Relaxed structures: P-3m1 BaMg2P2(0001) on P63/mmc MoS2(0001)

4 cells of BaMg2P2(0001) on 7 of MoS2(0001), with [1-210] along [5-4-10]; the film is strained by −3.5% and −3.5% in the plane and +1.9% along its normal. The learned potential PET-MAD placed the film on the substrate, for up to three pairs of terminations. DFT then relaxed up to 6 Å on each side of the interface, with the rest of the substrate held and the rest of the film rigid, and the same atoms of each slab alone.

The interface (12 Ba, 24 Mg, 28 Mo, 24 P and 56 S atoms), relaxed in r2SCAN+rVV10:
144
Lattice="-1.5874 8.2483 0 -6.3495 -5.4989 0 0 0 60.48" pbc="T T F"
S -6.351 -1.832 7.52
S -3.176 -1.832 7.52
S -4.763 0.918 7.52
S -1.589 0.918 7.52
S -6.351 3.667 7.52
S -3.176 3.667 7.52
S -1.589 6.417 7.52
Mo -6.352 -3.666 9.076
Mo -4.764 -0.916 9.076
Mo -1.59 -0.916 9.076
Mo -6.352 1.833 9.076
Mo -3.177 1.833 9.076
Mo -4.764 4.583 9.076
Mo -1.59 4.583 9.076
S -6.352 -1.831 10.631
S -3.177 -1.831 10.631
S -4.764 0.918 10.631
S -1.589 0.918 10.631
S -6.352 3.668 10.631
S -3.177 3.668 10.631
S -1.589 6.417 10.631
S -6.349 -3.666 13.681
S -4.762 -0.916 13.681
S -1.587 -0.916 13.681
S -6.349 1.833 13.681
S -3.175 1.833 13.681
S -4.762 4.582 13.681
S -1.587 4.582 13.681
Mo -6.349 -1.833 15.237
Mo -3.175 -1.833 15.237
Mo -4.762 0.916 15.237
Mo -1.587 0.916 15.237
Mo -6.349 3.666 15.237
Mo -3.175 3.666 15.237
Mo -1.587 6.415 15.237
S -6.349 -3.666 16.792
S -4.762 -0.916 16.792
S -1.587 -0.916 16.792
S -6.349 1.833 16.792
S -3.175 1.833 16.792
S -4.762 4.582 16.792
S -1.587 4.582 16.792
S -6.349 -1.833 19.882
S -3.175 -1.833 19.882
S -4.762 0.916 19.882
S -1.587 0.916 19.882
S -6.349 3.666 19.882
S -3.175 3.666 19.882
S -1.587 6.415 19.882
Mo -6.349 -3.666 21.438
Mo -4.762 -0.916 21.438
Mo -1.587 -0.916 21.438
Mo -6.349 1.833 21.438
Mo -3.175 1.833 21.438
Mo -4.762 4.582 21.438
Mo -1.587 4.582 21.438
S -6.349 -1.833 22.994
S -3.175 -1.833 22.994
S -4.762 0.916 22.994
S -1.587 0.916 22.994
S -6.349 3.666 22.994
S -3.175 3.666 22.994
S -1.587 6.415 22.994
S -6.338 -3.667 26.021
S -1.573 -0.927 26.043
S -4.746 4.587 26.045
S -1.586 4.581 26.044
S -4.754 -0.911 26.059
S -6.33 1.829 26.059
S -3.17 1.824 26.057
Mo -6.352 -1.845 27.589
Mo -3.162 -1.835 27.606
Mo -4.751 0.914 27.628
Mo -1.562 0.908 27.587
Mo -6.341 3.68 27.589
Mo -3.166 3.662 27.606
Mo -1.576 6.412 27.606
S -6.339 -3.667 29.136
S -4.768 -0.936 29.17
S -1.569 -0.926 29.169
S -3.14 1.823 29.17
S -6.345 1.855 29.169
S -4.748 4.591 29.171
S -1.589 4.578 29.17
Mg -5.484 -1.385 31.809
Mg -2.377 1.358 31.809
Mg -6.307 2.678 31.809
Mg -3.134 5.463 31.815
P -6.31 -3.699 32.485
P -3.121 -0.943 32.554
P -7.104 0.41 32.555
P -3.942 3.183 32.558
Ba -3.937 -3.24 34.69
Ba -0.747 -0.495 34.69
Ba -4.724 0.878 34.695
Ba -1.551 3.619 34.689
P -5.519 -1.414 36.847
P -2.344 1.335 36.847
P -6.312 2.71 36.847
P -3.137 5.459 36.847
Mg -6.312 -3.706 37.629
Mg -3.137 -0.957 37.629
Mg -7.106 0.418 37.629
Mg -3.931 3.168 37.629
Mg -5.517 -1.416 39.493
Mg -2.343 1.334 39.493
Mg -6.311 2.708 39.493
Mg -3.136 5.458 39.493
P -6.311 -3.706 40.276
P -3.136 -0.957 40.276
P -7.105 0.418 40.276
P -3.93 3.167 40.276
Ba -3.931 -3.248 42.421
Ba -0.756 -0.499 42.421
Ba -4.724 0.876 42.421
Ba -1.55 3.625 42.421
P -5.519 -1.414 44.569
P -2.344 1.335 44.569
P -6.312 2.71 44.569
P -3.137 5.459 44.569
Mg -6.312 -3.706 45.351
Mg -3.137 -0.957 45.351
Mg -7.106 0.418 45.351
Mg -3.931 3.168 45.351
Mg -5.517 -1.416 47.215
Mg -2.343 1.334 47.215
Mg -6.311 2.708 47.215
Mg -3.136 5.458 47.215
P -6.311 -3.706 47.997
P -3.136 -0.957 47.997
P -7.105 0.418 47.997
P -3.93 3.167 47.997
Ba -3.931 -3.246 50.127
Ba -0.756 -0.496 50.127
Ba -4.725 0.878 50.127
Ba -1.55 3.628 50.127
P -5.517 -1.418 52.34
P -2.342 1.332 52.34
P -6.311 2.706 52.34
P -3.136 5.456 52.34
Mg -6.313 -3.709 52.963
Mg -3.139 -0.96 52.963
Mg -7.107 0.415 52.963
Mg -3.932 3.164 52.963

The strained slab of P-3m1 BaMg2P2(0001) alone (12 Ba, 24 Mg and 24 P atoms), relaxed in r2SCAN+rVV10:
60
Lattice="-1.5874 8.2483 0 -6.3495 -5.4989 0 0 0 34.56" pbc="T T F"
Mg -5.513 -1.409 6.729
Mg -2.339 1.341 6.729
Mg -6.307 2.715 6.729
Mg -3.132 5.465 6.729
P -6.307 -3.699 7.354
P -3.132 -0.95 7.354
P -7.101 0.425 7.354
P -3.926 3.174 7.354
Ba -3.926 -3.244 9.556
Ba -0.75 -0.496 9.555
Ba -4.721 0.879 9.556
Ba -1.547 3.628 9.553
P -5.514 -1.413 11.705
P -2.339 1.337 11.705
P -6.308 2.711 11.705
P -3.133 5.461 11.705
Mg -6.307 -3.704 12.487
Mg -3.133 -0.955 12.487
Mg -7.101 0.42 12.487
Mg -3.926 3.169 12.487
Mg -5.513 -1.414 14.351
Mg -2.338 1.335 14.351
Mg -6.306 2.71 14.351
Mg -3.132 5.46 14.351
P -6.306 -3.704 15.134
P -3.132 -0.955 15.134
P -7.1 0.42 15.134
P -3.925 3.169 15.134
Ba -3.926 -3.246 17.279
Ba -0.751 -0.497 17.279
Ba -4.72 0.878 17.279
Ba -1.545 3.627 17.279
P -5.514 -1.413 19.427
P -2.339 1.337 19.427
P -6.308 2.711 19.427
P -3.133 5.461 19.427
Mg -6.307 -3.704 20.209
Mg -3.133 -0.955 20.209
Mg -7.101 0.42 20.209
Mg -3.926 3.169 20.209
Mg -5.513 -1.414 22.073
Mg -2.338 1.335 22.073
Mg -6.306 2.71 22.073
Mg -3.132 5.46 22.073
P -6.306 -3.704 22.855
P -3.132 -0.955 22.855
P -7.1 0.42 22.855
P -3.925 3.169 22.855
Ba -3.926 -3.244 24.985
Ba -0.751 -0.495 24.985
Ba -4.72 0.88 24.985
Ba -1.545 3.629 24.985
P -5.512 -1.416 27.198
P -2.338 1.333 27.198
P -6.306 2.708 27.198
P -3.131 5.457 27.198
Mg -6.309 -3.707 27.821
Mg -3.134 -0.958 27.821
Mg -7.102 0.417 27.821
Mg -3.928 3.166 27.821
